Relaxed structures: amorphous SiO2/HfO2 with an oxide layer of 75% Tb and 25% Th

Each slab has the added oxide between SiO2 below and HfO2 above. Learned potentials melted, quenched and relaxed it. DFT then relaxed only its middle, for up to 12 steps.

A slab (Hf24O109Si24Tb6Th2), relaxed in r2SCAN:
165
Lattice="10.5 0 0 0 10.5 0 0 0 29" pbc="T T F"
O 4.544 0.043 5.15
O 7.251 0.693 5.066
O 0.292 7.362 5.097
O 1.915 9.595 5.222
O 9.718 9.804 5.182
O 3.735 7.748 5.291
O 5.562 2.706 5.54
O 0.119 4.393 5.514
Si 5.759 1.071 5.703
Si 0.486 8.895 5.666
Si 3.477 9.357 5.672
Si 8.717 0.44 5.798
O 9.642 1.796 5.796
O 4.323 5.068 5.796
Si 0.344 5.976 5.993
Si 3.5 6.407 6.253
Si 5.507 4.121 6.412
Si 10.071 3.192 6.509
O 6.832 5.11 6.543
O 1.92 6.02 6.471
O 9.479 6.137 6.923
O 5.866 0.78 7.299
O 8.721 3.647 7.274
O 0.529 8.757 7.301
O 3.595 9.379 7.3
O 8.28 10.356 7.269
Si 8.234 5.179 7.41
O 0.654 3.058 7.725
O 4.152 6.838 7.68
O 6.113 8.684 7.686
O 5.189 3.599 7.92
Si 6.819 10.139 7.953
Si 4.563 8.34 8.104
O 0.574 0.648 8.296
Si 0.458 9.596 8.673
O 7.977 5.584 8.934
Si 0.192 2.078 8.972
O 9.166 1.92 9.52
Si 5.319 3.491 9.514
O 7.173 10.48 9.495
O 9.816 8.918 9.601
O 4.249 8.735 9.66
O 3.16 0.717 9.845
O 6.39 2.324 9.843
O 1.638 9.119 9.877
O 3.789 3.234 9.988
Si 7.677 1.399 10.172
O 1.151 2.424 10.246
O 5.857 4.824 10.226
Si 7.439 5.231 10.45
Si 3.224 9.714 10.456
Si 2.781 2.138 10.574
Si 0.296 8.47 10.826
O 8.262 4.051 11.129
O 0.516 6.961 11.231
O 7.422 6.62 11.284
O 7.992 1.22 11.732
O 0.097 9.531 12.001
O 3.256 9.766 12.03
O 2.865 2.116 12.153
Tb 9.66 2.91 12.337
O 5.142 6.95 12.696
Si 6.736 7.067 12.698
O 10.324 4.843 12.812
Si 0.508 6.256 12.791
O 7.28 8.533 13.151
O 1.979 6.274 13.366
O 10.092 7.459 13.536
Si 10.453 9.062 13.566
Tb 7.331 0.288 13.729
Th 2.921 0.764 13.873
O 7.364 6.172 13.931
O 5.265 1.434 14.094
O 0.907 2.07 14.133
Tb 3.941 5.928 14.076
O 1.397 9.409 14.19
O 8.889 1.953 14.302
O 9.202 9.729 14.265
O 5.088 4.113 14.785
Hf 8.253 7.801 15.088
Si 10.237 1.853 15.27
Si 5.162 2.571 15.302
O 6.782 9.497 15.552
Tb 7.274 4.843 15.807
O 9.108 6.041 15.764
O 3.402 9.875 15.832
O 3.88 7.133 15.876
O 0.378 0.544 16.109
O 3.775 2.068 16.06
O 10.215 8.273 16.09
O 6.505 2.54 16.222
O 6.657 6.993 16.297
Hf 5.127 8.693 16.311
Hf 1.418 9.244 16.277
O 9.912 2.672 16.648
Th 10.242 6.571 17.674
O 1.77 7.883 17.745
O 5.088 10.288 17.836
Hf 3.424 1.123 17.92
O 1.561 5.123 17.953
O 5.386 5.164 18.027
O 8.262 5.179 18.014
O 8.387 7.954 18.027
O 1.667 10.366 18.039
Tb 6.807 1.254 18.071
Tb 3.409 6.397 18.116
O 5.149 7.856 18.143
O 8.774 0.251 18.152
Hf 0.039 1.286 18.179
O 1.932 2.337 18.549
Hf 6.84 6.721 18.484
O 4.719 2.318 18.743
O 10.123 2.853 19.407
O 7.096 2.896 19.452
Hf 1.457 4.019 19.568
Hf 5.297 3.983 19.62
O 10.388 8.101 19.617
Hf 8.651 9.277 19.598
Hf 8.619 4.121 19.694
Hf 1.659 9.072 19.674
Hf 5.086 9.215 19.712
O 3.343 7.954 19.879
O 3.417 0.086 19.988
O 3.379 4.887 19.967
O 6.853 8.078 19.995
O 6.795 0.077 20.056
O 10.48 0.124 20.076
O 10.357 5.316 20.061
O 6.869 5.383 20.164
O 5.128 4.169 21.749
O 1.629 9.422 21.748
O 5.126 9.418 21.749
O 8.625 9.421 21.746
O 1.628 4.171 21.751
O 8.625 4.171 21.752
O 1.628 1.448 21.944
O 5.127 1.445 21.944
O 8.626 1.447 21.943
O 1.626 6.696 21.942
O 5.127 6.693 21.943
O 8.626 6.696 21.943
Hf 3.376 0.331 22.235
Hf 6.876 0.331 22.234
Hf 10.377 0.333 22.23
Hf 3.375 5.58 22.232
Hf 6.876 5.58 22.234
Hf 10.376 5.582 22.235
Hf 1.628 2.916 23.334
Hf 5.128 2.915 23.332
Hf 8.627 2.916 23.334
Hf 1.628 8.166 23.331
Hf 5.127 8.164 23.333
Hf 8.627 8.166 23.33
O 3.378 4.207 23.705
O 6.874 4.207 23.706
O 10.377 4.21 23.707
O 3.376 9.457 23.706
O 6.877 9.457 23.705
O 10.376 9.459 23.7
O 3.377 1.766 23.761
O 6.878 1.766 23.76
O 10.377 1.768 23.758
O 3.376 7.016 23.757
O 6.877 7.016 23.759
O 10.377 7.019 23.758

A slab (Hf24O109Si24Tb6Th2), relaxed in r2SCAN:
165
Lattice="10.5 0 0 0 10.5 0 0 0 29" pbc="T T F"
O 6.674 5.241 5.029
O 9.338 4.465 5.17
O 5.724 2.921 5.274
O 8.583 6.984 5.259
O 5.652 0.36 5.403
O 0.932 2.723 5.546
O 3.814 4.537 5.484
O 0.122 8.522 5.501
O 7.84 9.416 5.497
O 5.369 8.294 5.649
O 1.144 0.239 5.744
Si 5.435 4.437 5.728
Si 8.158 5.497 5.659
O 3.397 1.702 5.837
O 3.029 6.829 5.865
Si 9.041 8.372 5.915
Si 5.002 1.686 6.019
Si 0.051 3.935 6.124
Si 6.322 9.556 6.063
Si 1.845 1.586 6.246
O 1.177 5.092 6.346
Si 1.333 9.261 6.348
Si 2.759 5.348 6.447
O 2.973 9.179 6.391
Si 4.019 7.942 6.481
O 5.596 4.886 7.29
O 8.157 5.403 7.286
O 9.838 3.473 7.518
O 8.956 8.503 7.537
O 5.412 1.902 7.565
O 6.14 9.698 7.681
O 1.737 1.59 7.866
O 4.577 7.365 7.918
O 0.969 8.95 7.904
O 3.217 5.222 8.03
Si 8.679 4.283 8.337
Si 4.744 5.787 8.343
Si 9.995 9.21 8.549
O 9.903 0.354 8.599
O 7.448 3.324 8.795
Si 6.259 2.248 8.894
Si 0.727 1.192 9.174
Si 5.949 9.969 9.244
O 4.359 10.346 9.5
O 6.758 0.859 9.564
O 9.048 5.123 9.625
O 5.262 2.997 9.909
O 5.174 5.641 9.877
O 6.654 8.739 10.015
O 10.119 8.666 10.048
O 1.684 0.046 10.114
O 0.161 2.282 10.269
Si 3.323 0.394 10.653
Si 5.451 4.306 10.801
O 3.136 1.99 10.9
Si 8.397 5.197 11.113
Si 0.831 9.063 11.103
O 1.984 7.993 11.207
O 6.944 4.462 11.38
O 8.124 6.766 11.366
Si 7.101 8.035 11.452
Si 0.084 3.096 11.777
O 1.572 3.745 11.882
O 4.206 4.245 11.867
O 9.526 4.358 11.899
O 3.807 10.297 12.01
Si 3.016 3.044 12.148
O 5.673 7.637 12.111
O 0.218 9.795 12.335
O 7.666 9.202 12.388
Th 3.516 6.827 12.576
O 10.169 2.199 13.054
Tb 5.495 9.738 13.191
Tb 9.056 0.126 13.489
O 6.909 0.876 13.729
O 3.194 2.599 13.664
O 2.064 5.683 13.855
O 3.62 8.486 13.851
O 4.699 6.064 14.534
O 0.642 7.649 15.13
O 0.742 0.625 15.225
Si 1.278 6.171 15.191
Tb 3.834 4.184 15.33
O 8.915 9.612 15.429
O 5.219 9.998 15.4
O 0.175 5.051 15.544
Hf 6.492 1.126 15.636
Th 10.435 2.829 15.57
Tb 3.046 0.821 15.725
O 5.023 2.359 15.698
Tb 4.29 7.875 15.796
O 8.326 2.067 15.876
Hf 0.229 9.324 16.104
O 2.189 2.845 16.333
O 2.565 6.143 16.283
O 2.489 9.246 16.479
O 9.052 3.945 17.497
O 6.91 0.616 17.696
O 9.839 8.256 17.737
O 9.567 0.621 17.85
O 4.311 4.351 17.817
O 7.134 7.838 17.836
O 1.692 0.776 17.94
O 4.134 0.698 17.956
Tb 8.563 6.027 18.014
O 4.335 7.812 18.034
Hf 8.309 2.278 18.182
Hf 8.152 9.523 18.241
Hf 2.906 5.901 18.322
Hf 2.633 2.649 18.495
Hf 2.826 9.508 18.515
O 1.722 4.459 18.559
O 1.838 7.532 18.695
O 6.582 2.653 19.176
O 6.69 5.788 19.254
Hf 5.476 0.763 19.434
Hf 5.716 7.707 19.464
Hf 0.289 0.854 19.591
Hf 5.425 4.27 19.557
Hf 0.166 7.955 19.66
O 6.677 9.549 19.672
O 9.202 2.19 19.933
O 4.176 2.52 19.946
O 9.474 6.341 19.873
O 1.391 9.639 19.905
O 1.497 2.308 19.985
O 4.169 6.002 19.986
O 4.216 9.544 20.002
O 9.299 9.51 19.976
O 0.069 0.769 21.666
O 5.317 0.76 21.662
O 0.063 4.277 21.663
O 5.311 4.263 21.657
O 0.071 7.783 21.674
O 5.319 7.759 21.665
O 2.782 4.266 21.85
O 2.788 0.767 21.858
O 8.038 0.767 21.862
O 8.035 4.273 21.857
O 2.789 7.769 21.861
O 8.041 7.772 21.869
Hf 3.898 2.518 22.139
Hf 9.148 2.522 22.143
Hf 3.902 6.016 22.14
Hf 3.904 9.517 22.145
Hf 9.153 6.022 22.153
Hf 9.157 9.522 22.157
Hf 6.564 0.765 23.25
Hf 1.314 4.27 23.246
Hf 6.56 4.266 23.245
Hf 1.315 0.77 23.251
Hf 1.32 7.772 23.256
Hf 6.565 7.764 23.253
O 0.014 2.529 23.617
O 5.263 2.517 23.616
O 0.022 6.026 23.627
O 5.267 6.009 23.619
O 0.02 9.53 23.637
O 5.268 9.513 23.623
O 2.458 2.521 23.668
O 7.705 2.518 23.668
O 2.464 6.016 23.668
O 7.71 6.015 23.677
O 2.463 9.522 23.674
O 7.71 9.518 23.68

A slab (Hf24O109Si24Tb6Th2), relaxed in r2SCAN:
165
Lattice="10.5 0 0 0 10.5 0 0 0 29" pbc="T T F"
O 9.456 5.36 5.179
O 6.75 5.894 5.201
O 4.896 7.964 5.175
O 4.37 0.25 5.476
O 0.571 7.324 5.476
O 1.628 4.806 5.562
O 4.18 5.397 5.633
O 2.514 9.02 5.577
Si 5.356 6.507 5.794
O 6.089 2.103 5.942
O 3.513 2.834 5.92
Si 0.357 5.767 5.915
Si 4.083 9.208 5.899
O 0.042 10.028 5.929
Si 8.049 5.33 6.006
Si 1.043 8.726 6.136
Si 3.06 4.377 6.234
Si 4.574 1.642 6.293
O 7.927 3.803 6.514
O 8.487 1.21 6.711
Si 7.349 2.369 6.923
Si 9.803 0.37 7.133
O 8.207 6.273 7.326
O 5.62 6.753 7.377
O 0.142 5.611 7.535
O 4.476 9.098 7.48
O 1.114 8.47 7.728
O 0.369 1.413 7.838
O 4.504 1.344 7.898
O 2.906 4.525 7.857
Si 4.758 7.742 8.314
O 9.441 9.755 8.262
Si 9.351 6.058 8.44
O 6.78 2.412 8.459
O 3.315 7.041 8.481
Si 0.017 8.71 8.886
Si 3.18 5.524 9.12
O 9.603 7.419 9.228
Si 3.772 1.157 9.317
Si 0.846 1.928 9.269
O 2.435 2.003 9.267
O 8.858 4.958 9.476
O 4.73 5.203 9.599
O 3.531 10.115 9.733
O 0.492 3.414 9.783
O 5.295 8.176 9.783
Si 7.177 2.474 10.046
O 0.85 8.866 10.246
O 0.285 0.857 10.305
O 2.21 5.376 10.351
O 8.716 2.645 10.454
Si 9.633 3.978 10.486
O 4.452 1.743 10.694
Si 4.261 9.035 10.695
O 6.859 1.025 10.782
O 6.4 3.644 10.834
Si 5.388 4.919 11.031
O 3.132 8.235 11.494
O 6.266 6.189 11.566
Si 5.488 0.987 11.675
Si 1.544 8.61 11.685
O 5.242 9.843 11.753
Si 0.232 0.639 11.895
O 10.044 4.659 11.854
Tb 1.947 3.984 12.053
O 4.33 4.543 12.181
O 1.504 10.142 12.34
O 9.383 10.395 12.308
O 0.806 7.554 12.6
Tb 7.581 9.467 12.645
O 0.621 1.997 12.662
O 8.1 7.349 13.015
Si 6.707 6.47 13.115
O 5.784 1.373 13.193
O 3.184 2.571 13.325
Tb 10.047 6.159 13.508
O 6.868 5.095 13.922
O 5.677 7.52 13.857
O 1.183 4.748 14.001
Th 5.097 3.545 14.205
Th 1.92 1.236 14.528
O 7.695 10.137 14.697
O 3.545 10.41 14.875
O 0.532 9.628 14.989
O 4.126 5.364 15.112
O 2.628 7.663 15.272
Tb 5.54 0.265 15.425
Hf 4.549 7.301 15.515
O 0.096 7.136 15.64
Si 1.224 8.326 15.695
Hf 9.268 10.342 15.838
O 10.276 1.574 15.867
O 6.319 2.389 15.89
O 3.381 2.767 15.907
Tb 2.131 4.925 15.85
O 5.608 8.785 16.41
O 5.122 6.331 17.338
O 1.283 8.761 17.283
O 8.89 8.866 17.273
O 8.449 0.809 17.522
O 1.459 3.44 17.54
O 5.023 1.015 17.63
O 1.42 6.062 17.642
O 8.701 6.144 17.626
O 1.643 0.891 17.666
O 8.629 3.358 17.654
Tb 6.974 7.553 17.672
Hf 3.212 2.167 17.819
Hf 6.913 2.271 17.796
Hf 10.327 2.262 17.902
Hf 10.342 7.346 17.931
O 3.557 3.859 18.826
O 6.492 3.901 18.85
O 3.457 9.066 19.02
Hf 8.542 4.835 19.126
Hf 4.982 5.34 19.115
Hf 1.685 9.949 19.095
Hf 1.605 4.869 19.19
O 6.794 9.112 19.154
Hf 8.625 10.085 19.187
Hf 5.042 10.194 19.217
O 10.328 3.747 19.405
O 10.353 8.913 19.374
O 10.22 1.002 19.53
O 3.326 1.054 19.643
O 6.874 1.118 19.593
O 10.306 6.233 19.649
O 6.821 6.305 19.604
O 3.248 6.206 19.702
O 1.556 5.12 21.267
O 5.063 5.121 21.269
O 8.557 5.117 21.27
O 1.556 10.37 21.267
O 5.066 10.37 21.268
O 8.557 10.368 21.271
O 1.556 2.393 21.459
O 5.059 2.395 21.461
O 8.556 2.393 21.467
O 1.558 7.644 21.459
O 5.061 7.645 21.462
O 8.559 7.643 21.465
Hf 3.308 1.281 21.75
Hf 6.807 1.277 21.756
Hf 10.306 1.278 21.753
Hf 3.309 6.53 21.75
Hf 6.809 6.528 21.754
Hf 10.307 6.529 21.752
Hf 1.558 3.864 22.849
Hf 1.56 9.114 22.849
Hf 5.058 3.864 22.851
Hf 8.557 3.864 22.854
Hf 5.062 9.114 22.851
Hf 8.56 9.113 22.854
O 3.307 5.157 23.22
O 6.807 5.154 23.228
O 10.306 5.156 23.225
O 3.309 10.407 23.219
O 6.809 10.404 23.229
O 10.308 10.406 23.226
O 3.306 2.716 23.274
O 6.805 2.714 23.281
O 10.308 2.716 23.278
O 3.309 7.967 23.276
O 6.81 7.963 23.28
O 10.311 7.966 23.277

A slab (Hf24O109Si24Tb6Th2), relaxed in r2SCAN:
165
Lattice="10.5 0 0 0 10.5 0 0 0 29" pbc="T T F"
O 3.771 7.743 5.048
O 9.585 5.311 5.152
O 9.933 0.17 5.327
O 9.465 2.635 5.275
O 1.26 6.575 5.326
O 5.697 9.625 5.329
O 1.648 9.165 5.426
O 7.476 1.032 5.689
Si 2.315 7.725 5.745
O 9.752 8.157 5.705
O 6.062 6.858 5.82
Si 5.131 8.196 5.835
Si 10.224 6.617 5.89
Si 9.016 1.282 6.043
O 4.958 1.707 6.026
Si 0.182 9.459 6.042
Si 9.757 3.975 6.08
Si 6.038 0.501 6.152
O 5.662 4.224 6.394
O 0.708 3.971 6.797
Si 4.71 3.021 6.964
O 3.136 3.356 6.992
Si 5.891 5.716 6.994
O 8.655 4.036 7.269
O 2.402 7.455 7.355
O 4.741 8.423 7.406
O 9.818 6.382 7.462
O 0.458 9.829 7.618
O 6.136 0.165 7.712
O 9.345 1.273 7.663
Si 1.774 3.389 7.862
O 4.539 5.926 7.885
O 7.151 5.95 7.983
Si 8.667 5.42 8.103
Si 3.788 7.325 8.162
O 1.317 1.88 8.293
Si 0.189 0.711 8.452
O 5.104 2.772 8.508
Si 6.688 0.244 9.205
O 1.836 4.286 9.214
O 7.659 9.481 9.436
O 7.394 1.717 9.487
O 9.073 4.95 9.592
O 3.588 7.457 9.754
Si 5.747 2.364 9.948
O 10.24 0.781 10.002
O 5.432 0.704 10.181
O 6.713 3.744 10.479
O 8.927 7.355 10.583
Si 1.639 4.671 10.786
Si 8.04 8.701 10.826
Si 9.421 5.868 10.919
Tb 8.712 2.783 11.01
O 0.528 5.833 10.973
O 5.33 5.862 11.044
O 4.652 2.977 11.181
Si 3.922 6.687 11.159
O 2.945 5.38 11.388
O 1.121 9.516 11.422
Si 10.393 10.476 11.437
Si 5.58 4.34 11.518
O 6.699 8.356 11.549
O 1.166 3.32 11.586
O 8.985 9.747 11.648
O 8.793 4.943 12.077
O 3.876 7.718 12.381
O 10.44 1.275 12.511
O 7.569 1.987 12.566
O 2.582 1.27 12.844
Si 1.301 2.253 12.881
O 5.804 4.254 13.1
Tb 2.458 9.322 13.06
Tb 4.685 2.075 13.537
Tb 6.128 8.403 13.548
O 4.583 10.19 13.703
Tb 7.681 4.958 14.095
O 7.767 9.809 14.083
O 1.253 3.034 14.265
Hf 8.064 1.255 14.35
O 7.631 7.085 14.454
O 0.542 8.519 14.618
O 8.854 3.151 14.873
O 6.299 1.608 15.133
O 3.112 8.701 15.135
Si 4.255 9.832 15.291
O 4.128 3.168 15.389
Tb 8.987 8.583 15.429
O 2.048 5.891 15.759
O 5.583 9.083 15.809
O 9.325 0.571 15.949
O 3.726 0.649 15.978
O 7.003 4.562 16.149
Hf 1.617 7.727 16.133
Th 2.14 3.782 16.282
O 9.574 5.513 16.563
Hf 5.108 1.943 16.821
Hf 8.908 3.714 16.754
O 4.894 6.942 17.272
O 10.449 7.92 17.449
O 7.888 9.606 17.368
Si 8.874 0.409 17.516
O 0.229 3.091 17.572
Hf 6.204 5.49 17.722
Hf 6.095 8.715 17.724
O 8.014 1.838 17.869
O 7.414 7.103 17.947
O 2.483 8.373 17.856
O 5.438 0.226 18.019
O 3.465 2.389 17.959
O 5.741 3.459 18.126
O 2.815 5.003 18.418
Hf 9.351 6.484 18.453
O 10.02 0.031 18.564
O 8.006 4.621 18.668
Hf 3.538 6.924 18.93
O 0.105 5.264 19.338
O 4.977 8.454 19.431
Hf 0.621 8.967 19.376
Hf 7.346 2.943 19.547
Hf 3.989 3.717 19.485
O 5.078 5.5 19.534
Hf 0.439 3.416 19.601
Th 3.937 0.061 19.746
O 1.907 10.421 19.842
O 9.507 7.796 19.98
O 9.207 2.528 20.143
O 5.511 2.229 20.192
O 2.252 2.739 20.162
O 2.103 7.587 20.172
O 0.401 3.795 21.765
O 3.906 3.794 21.759
O 7.405 3.795 21.762
O 0.406 9.046 21.775
O 3.908 9.047 21.775
O 7.409 9.049 21.776
O 0.405 1.268 21.962
O 3.905 1.267 21.961
O 7.405 1.268 21.969
O 0.407 6.52 21.963
O 3.907 6.52 21.958
O 7.406 6.523 21.963
Hf 2.155 2.384 22.245
Hf 5.655 2.383 22.247
Hf 9.155 2.386 22.251
Hf 2.157 7.637 22.256
Hf 5.656 7.638 22.255
Hf 9.157 7.638 22.257
Hf 0.405 5.049 23.349
Hf 3.905 5.047 23.343
Hf 7.404 5.047 23.347
Hf 0.405 10.302 23.358
Hf 3.905 10.302 23.358
Hf 7.405 10.3 23.362
O 2.156 3.756 23.714
O 5.654 3.753 23.716
O 9.152 3.755 23.722
O 2.155 9.008 23.729
O 5.657 9.005 23.731
O 9.158 9.008 23.732
O 5.652 0.949 23.783
O 2.155 0.951 23.779
O 9.156 0.951 23.783
O 2.157 6.196 23.776
O 5.653 6.195 23.776
O 9.155 6.196 23.777

A slab (Hf24O109Si24Tb6Th2), relaxed in r2SCAN:
165
Lattice="10.5 0 0 0 10.5 0 0 0 29" pbc="T T F"
O 0.125 0.099 5.014
O 0.422 7.996 5.072
O 2.744 9.601 5.221
O 8.546 9.056 5.318
O 8.246 1.367 5.439
Si 1.164 9.407 5.48
O 7.656 3.997 5.623
O 8.871 6.288 5.582
Si 9.131 0.048 5.721
Si 9.46 7.758 5.802
O 4.395 0.877 6.171
O 6.388 6.367 6.158
O 4.925 8.612 6.236
Si 7.792 2.586 6.428
Si 7.702 5.45 6.357
Si 3.871 9.848 6.406
O 3.899 6.18 6.879
Si 5.206 7.167 6.919
O 3.931 3.467 6.982
O 6.352 2.299 7.082
O 1.158 9.436 7.092
Si 4.771 2.083 7.214
O 9.624 7.905 7.437
O 9.299 10.493 7.351
O 8.867 2.793 7.64
Si 3.706 4.853 7.814
Si 10.282 9.322 7.898
O 7.91 5.144 7.963
O 3.472 9.816 7.994
O 2.251 5.004 8.513
O 5.641 7.363 8.484
O 4.45 1.598 8.727
Si 8.786 3.986 8.751
O 4.789 4.974 9.024
O 10.287 4.454 9.076
Si 4.137 0.085 9.229
O 10.38 9.293 9.519
Si 1.261 4.585 9.667
Si 5.121 6.43 9.726
O 5.559 10.013 9.813
O 8.128 3.716 10.194
O 1.844 3.184 10.274
O 3.086 0.02 10.446
O 3.712 6.983 10.403
O 7.159 1.44 10.708
O 1.353 5.744 10.79
O 6.213 6.351 10.857
Si 6.206 0.223 11.116
Si 0.167 9.056 11.104
Si 2.39 6.872 11.321
O 1.577 8.268 11.291
Si 7.734 2.77 11.43
Si 2.482 3.245 11.768
O 9.592 8.017 11.88
Si 3.476 0.355 11.985
O 5.007 0.889 11.987
O 0.199 10.381 11.969
O 3.783 4.078 12.143
O 6.94 9.668 12.096
O 2.575 1.667 12.34
O 8.867 2.271 12.471
O 6.802 3.534 12.545
O 1.291 3.734 12.757
Tb 6.314 5.705 12.82
O 2.676 6.639 12.932
O 3.33 9.656 13.017
Tb 0.339 1.687 13.125
Si 9.19 7.717 13.399
O 8.347 6.366 13.717
Si 6.796 9.331 13.679
O 5.932 7.996 13.914
Tb 2.939 4.689 14.127
O 8.398 9.012 14.118
Tb 7.577 2.433 14.416
O 6.468 0.197 14.533
O 5.054 5.244 14.546
O 10.371 7.543 14.546
Th 2.237 8.415 14.462
O 1.424 0.203 14.622
O 9.499 1.462 15.052
O 1.585 2.771 15.126
O 9.204 4.107 15.376
Si 2.268 1.325 15.464
O 3.866 1.311 15.477
Hf 9.248 6.053 15.807
O 2.686 6.263 15.779
Tb 5.155 6.973 15.839
Tb 9.766 9.945 16.03
O 3.794 9.022 16.158
Hf 5.5 0.339 16.408
O 6.695 2.035 16.437
Hf 10.27 2.749 16.525
O 1.119 8.926 16.528
O 7.473 6.628 16.609
O 6.415 8.942 16.609
O 1.609 1.101 16.989
O 0.114 6.231 17.184
Si 7.376 8.022 17.545
O 1.209 3.748 17.617
O 8.92 8.506 17.571
O 9.445 1.055 17.695
Hf 2.41 5.682 17.75
O 4.447 6.44 17.824
Hf 2.518 9.421 17.804
O 9.148 3.634 17.972
O 3.869 0.64 18.056
O 3.619 3.935 18.154
O 6.479 0.399 18.317
Hf 7.49 2.403 18.397
O 6.53 4.151 18.43
Hf 2.472 2.307 18.468
O 2.395 7.589 18.631
O 6.636 7.756 18.962
O 1.091 9.863 19.167
Th 10.445 7.498 19.362
O 1.23 5.492 19.514
Hf 4.751 7.416 19.532
Hf 5.048 3.951 19.635
Hf 10.31 4.068 19.613
Hf 5.096 0.6 19.715
Hf 10.074 0.552 19.669
O 0.963 2.216 19.727
O 6.226 2.258 20.006
O 4.065 9.276 19.98
O 3.747 2.215 20.113
O 8.901 2.248 20.123
O 9.182 5.715 20.108
O 4.086 5.682 20.232
O 9.144 9.338 20.175
O 5.019 0.495 21.789
O 10.271 0.496 21.8
O 5.019 4.002 21.794
O 10.271 3.998 21.802
O 5.019 7.494 21.791
O 10.272 7.493 21.801
O 2.492 0.495 21.987
O 7.744 0.496 21.99
O 2.49 3.998 21.981
O 7.745 3.997 21.991
O 2.489 7.492 21.987
O 7.743 7.496 21.993
Hf 3.608 2.248 22.269
Hf 8.861 2.246 22.281
Hf 3.61 5.746 22.273
Hf 8.861 5.748 22.285
Hf 3.607 9.244 22.271
Hf 8.859 9.246 22.283
Hf 1.027 0.494 23.382
Hf 6.269 0.495 23.375
Hf 1.027 3.995 23.382
Hf 6.273 3.996 23.378
Hf 1.024 7.493 23.385
Hf 6.269 7.495 23.379
O 4.976 2.247 23.743
O 4.976 9.247 23.744
O 2.174 2.248 23.798
O 7.418 2.246 23.802
O 10.231 2.246 23.756
O 2.173 5.741 23.805
O 7.417 5.744 23.806
O 4.975 5.755 23.752
O 10.229 5.752 23.761
O 2.174 9.243 23.804
O 7.418 9.246 23.807
O 10.232 9.247 23.754
